NaLaHfSnO6 (R3)

NaLaHfSnO6 was derived from NaLaTi2O6 (R3; itself a constructed crystal) by replacing Ti by Sn, then replacing 50% of the Sn by Hf in an ordered pattern.

Method
Structure relaxed by PBEsol in our DFT code. Also run on that structure: the hybrid HSE06 (VASP). Relaxed separately: the machine-learned potential SevenNet-l3i5.

Computing times, on virtual CPUs of a shared AMD EPYC server
Method | k-points | One run
PBEsol (our DFT code) | 6×6×6 | 42 s on 1 CPU
r2SCAN (our DFT code) | 6×6×6 | 38 s on 1 CPU
SCAN+rVV10 (VASP) | 6×6×6 | not given
DD-r2SCANH (VASP) | 3×3×3 | not given
HSE06 (VASP) | 3×3×3 | not given
RPA@r2SCAN (VASP) | n/a | not given
SevenNet-l3i5 | n/a | under 1 s on 1 CPU
One run is the wall time to compute the 10-atom cell from scratch, at fixed geometry with those k-points, plus any analysis of its bands, orbitals and charges, which differs between methods. One run of DD-r2SCANH (VASP) leaves out the run for its permittivity. The RPA's time for a cell covers about twenty starts of its program, on the primitive cell and several k-meshes, which count as one run.

A static permittivity above about 25 can be sensitive to the pseudopotential for Hf. Programs then differ by 10 to 40%, and two that agree can share an error.

Structure
data_NaLaHfSnO6
_symmetry_space_group_name_H-M 'R3'
_symmetry_Int_Tables_number 146
_cell_length_a 5.688
_cell_length_b 5.688
_cell_length_c 13.927
_cell_angle_alpha 90
_cell_angle_beta 90
_cell_angle_gamma 120
loop_
_atom_site_label
_atom_site_fract_x
_atom_site_fract_y
_atom_site_fract_z
O1 0.3367 0.2547 0.1811
O2 0.0085 0.4278 0.0162
Na1 0 0 0.0011
Hf1 0 0 0.7587
Sn1 0 0 0.261
La1 0 0 0.5008

Stability
At 0 K, PBEsol finds no imaginary vibration at the zone centre. Its PBEsol energy of mixing from NaLaSn2O6 and NaLaHf2O6 in the R3 structure is −11 meV/atom. The RPA's numerical error is about 5 meV per atom in a crystal with a clear gap and 15 in one without, or at times three times that, so it doesn't resolve smaller differences. Between two structures, the frozen 4f shell of Hf can add up to 5 meV per atom for each 1% by which their volumes differ. In RPA@r2SCAN (VASP), at the PBEsol geometry and so with some strain energy, this crystal's formation energy from the elements is −2.941 eV/atom, and its energy of mixing from NaLaSn2O6 and NaLaHf2O6 in the R3 structure is −8.7 meV/atom.

Properties
Property | Method and value
Band gap (eV) | PBEsol gives 4.14, HSE06 gives 5.99
Formation energy (eV/atom) | PBEsol gives −2.737, SevenNet-l3i5 gives −2.704
Volume per atom (Å³) | PBEsol gives 13.01, SevenNet-l3i5 gives 13.40
Mean static permittivity | PBEsol gives 34.7
Bulk modulus (GPa) | PBEsol gives 148, SevenNet-l3i5 gives 136

In PBEsol the gap is indirect; the valence edge is mainly O p. r2SCAN in our DFT code disagrees on the mean static permittivity, giving 43.5.